Relaxed structures from a DFT study of gaseous SiBr(NMe2)2; name: bromobis(dimethylamido)silicon

They can include metastable forms and fragments. An ion may have rearranged or come apart. Learned potentials proposed many of the starting structures.

The neutral form of SiBr(NMe2)2 (1 Br, 4 C, 12 H, 2 N and 1 Si atoms, doublet), relaxed in ωB97X-D3(BJ):
20
pbc="F F F"
Si -0.689 -0.202 -0.966
Br -1.498 1.551 -2.155
C -0.631 -0.759 1.734
N -1.25 -0.012 0.647
C -2.529 0.569 1.019
H 0.304 -1.226 1.397
H -1.301 -1.555 2.109
H -0.398 -0.087 2.58
H -2.396 1.281 1.853
H -2.968 1.115 0.174
H -3.246 -0.206 1.346
C 1.8 0.728 -0.146
N 1.022 -0.217 -0.934
C 1.784 -0.85 -1.999
H 2.23 1.523 -0.783
H 1.164 1.208 0.611
H 2.632 0.217 0.371
H 2.199 -0.105 -2.704
H 1.143 -1.539 -2.569
H 2.627 -1.433 -1.585

The cation of SiBr(NMe2)2 (1 Br, 4 C, 12 H, 2 N and 1 Si atoms, charge +1, singlet), relaxed in ωB97X-D3(BJ):
20
pbc="F F F"
Si -0.934 -0.177 0.087
Br -3.02 -0.569 0.278
C 1.118 1.261 1.226
N -0.151 0.523 1.358
C -0.67 0.505 2.737
H 1.383 1.404 0.171
H 1.932 0.726 1.738
H 1 2.255 1.685
H -1.611 -0.057 2.795
H -0.851 1.535 3.08
H 0.066 0.027 3.401
C 1.26 -0.816 -1.446
N -0.191 -0.587 -1.326
C -0.919 -0.802 -2.589
H 1.722 -0.04 -2.077
H 1.427 -1.799 -1.911
H 1.742 -0.819 -0.461
H -0.534 -0.113 -3.356
H -0.776 -1.839 -2.929
H -1.993 -0.617 -2.46

The anion of SiBr(NMe2)2 (1 Br, 4 C, 12 H, 2 N and 1 Si atoms, charge -1, singlet), relaxed in ωB97X-D3(BJ):
20
pbc="F F F"
Si 0.237 0.214 -1.319
Br -2.338 0.639 -1.499
C -0.866 -1.636 0.585
N 0.133 -1.311 -0.409
C 0.644 -2.499 -1.055
H -0.425 -2.187 1.445
H -1.355 -0.73 0.961
H -1.67 -2.271 0.159
H -0.164 -3.122 -1.498
H 1.199 -3.145 -0.342
H 1.335 -2.22 -1.866
C 0.306 2.78 -0.396
N 0.516 1.398 -0.026
C 0.433 1.192 1.397
H 0.404 2.891 -1.489
H -0.707 3.143 -0.123
H 1.052 3.444 0.089
H 1.115 1.888 1.929
H 0.737 0.167 1.651
H -0.588 1.365 1.806
